Relaxed structures: Im-3m Mo(111) on I41/a SrMoO4(001)

5 cells of Mo(111) on 3 of SrMoO4(001), with [1-21] along [110]; the film is strained by +2.7% and −1.1% in the plane and −0.5% along its normal. The learned potential PET-MAD placed the film on the substrate, for up to three pairs of terminations. DFT then relaxed up to 6 Å on each side of the interface, with the rest of the substrate held and the rest of the film rigid, and the same atoms of each slab alone.

The interface (Mo86O84Sr21), relaxed in r2SCAN+rVV10:
191
Lattice="5.3917 5.3917 0 -10.7834 5.3917 0 0 0 46.08" pbc="T T F"
O -0.838 1.185 7.141
O -4.559 4.214 7.138
O 0.833 4.214 7.138
O -6.23 6.576 7.141
O -0.838 6.576 7.141
O -4.559 9.606 7.138
Mo -0.003 0.002 8.127
Sr -2.7 2.696 8.108
Sr 2.691 2.696 8.108
Mo -5.395 5.394 8.127
Mo -0.003 5.394 8.127
Sr -2.7 8.088 8.108
O -6.684 4.542 9.047
O -1.292 4.542 9.047
O 4.1 4.542 9.047
O -9.496 6.241 9.049
O -4.104 6.241 9.049
O 1.288 6.241 9.049
O -1.272 1.903 10.066
O -4.122 3.488 10.067
O 1.27 3.488 10.067
O -6.663 7.295 10.066
O -1.272 7.295 10.066
O -4.122 8.88 10.067
Mo -0.001 2.695 11.025
Sr -8.09 5.392 11.034
Sr -2.698 5.392 11.034
Sr 2.694 5.392 11.034
Mo -5.393 8.087 11.025
Mo -0.001 8.087 11.025
O 0.76 1.437 12.013
O -6.153 3.954 12.013
O -0.762 3.954 12.013
O -4.631 6.829 12.013
O 0.76 6.829 12.013
O -6.153 9.346 12.013
O -1.934 1.424 13.035
O -3.457 3.968 13.035
O 1.934 3.968 13.035
O -7.326 6.816 13.035
O -1.934 6.816 13.035
O -3.457 9.359 13.035
Sr 0 0 14.015
Mo -2.696 2.696 14.015
Mo 2.696 2.696 14.015
Sr -5.392 5.392 14.015
Sr 0 5.392 14.015
Mo -2.696 8.088 14.015
O 1.424 1.935 14.995
O -6.816 3.457 14.995
O -1.424 3.457 14.995
O -3.968 7.326 14.995
O 1.424 7.326 14.995
O -6.816 8.849 14.995
O -1.424 0.761 16.008
O -3.968 4.63 16.008
O 1.424 4.63 16.008
O -6.816 6.153 16.008
O -1.424 6.153 16.008
O -3.968 10.022 16.008
Sr -5.392 2.696 16.988
Sr 0 2.696 16.988
Mo -8.087 5.392 16.988
Mo -2.696 5.392 16.988
Mo 2.696 5.392 16.988
Sr -5.392 8.088 16.988
O -7.326 4.12 17.968
O -1.935 4.12 17.968
O 3.457 4.12 17.968
O -8.849 6.663 17.968
O -3.457 6.663 17.968
O 1.934 6.663 17.968
O -0.761 1.272 18.981
O -4.63 4.12 18.981
O 0.761 4.12 18.981
O -6.153 6.663 18.981
O -0.761 6.663 18.981
O -4.63 9.512 18.981
Mo 0 0 19.961
Sr -2.696 2.696 19.961
Sr 2.696 2.696 19.961
Mo -5.392 5.392 19.961
Mo 0 5.392 19.961
Sr -2.696 8.088 19.961
O -6.663 4.63 20.941
O -1.272 4.63 20.941
O 4.12 4.63 20.941
O -9.512 6.153 20.941
O -4.12 6.153 20.941
O 1.272 6.153 20.941
O 1.304 3.438 21.891
O -4.094 3.484 21.914
O -1.286 7.273 21.92
O -1.326 1.939 21.963
O -6.691 7.326 21.986
O -4.245 8.855 22.108
Mo 0.036 8.033 22.835
Mo 0.006 2.703 22.864
Sr 2.705 5.319 22.87
Sr -8.102 5.332 22.991
Sr -2.66 5.34 23.052
Mo -5.459 7.992 23.065
O -0.718 3.981 23.815
O -4.55 6.691 23.824
O 0.853 6.776 23.77
O 0.638 1.383 23.874
O -6.111 3.861 23.862
O -6.249 9.252 24.149
O -7.02 6.8 24.735
O 1.891 3.901 24.803
O -1.948 6.815 25.234
O -3.45 9.532 25.174
O -3.141 4.041 25.435
Mo -7.799 8.162 25.641
Sr -5.372 5.123 25.838
Sr 0.139 5.466 25.778
Sr -0.015 0.151 25.924
Mo -2.835 8.102 26.075
O 3.009 6.36 26.549
O -4.502 7.296 26.476
O 0.614 7.769 26.509
Mo -2.86 2.835 26.739
O -0.886 3.317 26.671
O -8.899 7.067 26.656
O -6.966 9.058 27.065
O -6.947 3.627 27.183
Mo -5.26 2.845 28.315
Mo 3.175 5.259 28.348
Mo -8.607 6.28 28.447
Mo -4.239 7.252 28.413
Mo -0.949 3.882 28.482
Mo -2.462 9.025 29.085
Mo -3.533 4.679 29.162
Mo -6.761 7.979 29.152
Mo -0.291 1.456 29.309
Mo 0.777 5.803 29.267
Mo -6.057 5.409 30.047
Mo -1.739 6.487 30.03
Mo -4.948 9.711 30.031
Mo -2.835 2.217 30.099
Mo 1.521 3.259 30.093
Mo -5.371 2.924 30.973
Mo -1.045 3.996 31.043
Mo 3.263 5.056 30.96
Mo -8.545 6.135 30.984
Mo -4.261 7.229 30.987
Mo -6.776 7.939 31.848
Mo -2.473 9.015 31.848
Mo -0.312 1.45 31.872
Mo -3.567 4.715 31.856
Mo 0.761 5.79 31.87
Mo -6.072 5.417 32.745
Mo -4.993 9.733 32.745
Mo -2.848 2.175 32.766
Mo 1.483 3.261 32.753
Mo -1.772 6.501 32.752
Mo -5.367 2.895 33.639
Mo -1.053 3.974 33.639
Mo 3.26 5.052 33.639
Mo -8.602 6.13 33.639
Mo -4.288 7.209 33.639
Mo -0.334 1.458 34.59
Mo -3.569 4.692 34.59
Mo 0.744 5.771 34.59
Mo -6.804 7.928 34.59
Mo -2.491 9.006 34.59
Mo -2.854 2.172 35.482
Mo 1.459 3.25 35.482
Mo -6.089 5.407 35.482
Mo -1.776 6.485 35.482
Mo -5.011 9.72 35.482
Mo -5.366 2.893 36.368
Mo -1.052 3.972 36.368
Mo 3.261 5.05 36.368
Mo -8.601 6.128 36.368
Mo -4.288 7.207 36.368
Mo -0.335 1.456 37.362
Mo -3.57 4.691 37.362
Mo 0.743 5.769 37.362
Mo -6.805 7.926 37.362
Mo -2.492 9.004 37.362
Mo -2.861 2.163 38.068
Mo 1.453 3.242 38.068
Mo -6.095 5.399 38.068
Mo -1.782 6.477 38.068
Mo -5.017 9.712 38.068
Mo -5.379 2.875 38.788
Mo -1.065 3.954 38.788
Mo 3.248 5.032 38.788
Mo -8.614 6.111 38.788
Mo -4.3 7.189 38.788

The strained slab of Im-3m Mo(111) alone (Mo65), relaxed in r2SCAN+rVV10:
65
Lattice="5.3917 5.3917 0 -10.7834 5.3917 0 0 0 24" pbc="T T F"
Mo -1.063 3.749 6.85
Mo 3.251 4.827 6.85
Mo -8.611 5.906 6.85
Mo -4.298 6.984 6.85
Mo 0.016 8.062 6.85
Mo -0.354 1.229 7.571
Mo -3.589 4.464 7.571
Mo 0.725 5.542 7.571
Mo -6.824 7.699 7.571
Mo -2.51 8.777 7.571
Mo -2.886 1.938 8.285
Mo 1.427 3.016 8.285
Mo -6.121 5.173 8.285
Mo -1.808 6.251 8.285
Mo -5.043 9.486 8.285
Mo -1.08 3.746 9.283
Mo 3.234 4.825 9.283
Mo -8.628 5.903 9.283
Mo -4.315 6.981 9.283
Mo -0.001 8.06 9.283
Mo -0.36 1.229 10.167
Mo -3.595 4.464 10.167
Mo 0.718 5.542 10.167
Mo -6.83 7.699 10.167
Mo -2.517 8.777 10.167
Mo -2.885 1.943 11.085
Mo 1.428 3.021 11.085
Mo -6.12 5.178 11.085
Mo -1.807 6.256 11.085
Mo -5.042 9.491 11.085
Mo -1.102 3.737 11.987
Mo 3.211 4.815 11.987
Mo -8.651 5.893 11.987
Mo -4.337 6.972 11.987
Mo -0.024 8.05 11.987
Mo -0.383 1.22 12.938
Mo -3.618 4.455 12.938
Mo 0.695 5.534 12.938
Mo -6.853 7.691 12.938
Mo -2.54 8.769 12.938
Mo -2.903 1.935 13.83
Mo 1.41 3.013 13.83
Mo -6.138 5.17 13.83
Mo -1.825 6.248 13.83
Mo -5.06 9.483 13.83
Mo -1.102 3.735 14.717
Mo 3.212 4.813 14.717
Mo -8.65 5.891 14.717
Mo -4.337 6.97 14.717
Mo -0.023 8.048 14.717
Mo -0.384 1.219 15.71
Mo -3.619 4.454 15.71
Mo 0.694 5.532 15.71
Mo -6.854 7.689 15.71
Mo -2.541 8.767 15.71
Mo -2.91 1.926 16.416
Mo 1.404 3.005 16.416
Mo -6.145 5.162 16.416
Mo -1.831 6.24 16.416
Mo -5.066 9.475 16.416
Mo -1.115 3.717 17.136
Mo 3.199 4.795 17.136
Mo -8.663 5.873 17.136
Mo -4.35 6.952 17.136
Mo -0.036 8.03 17.136
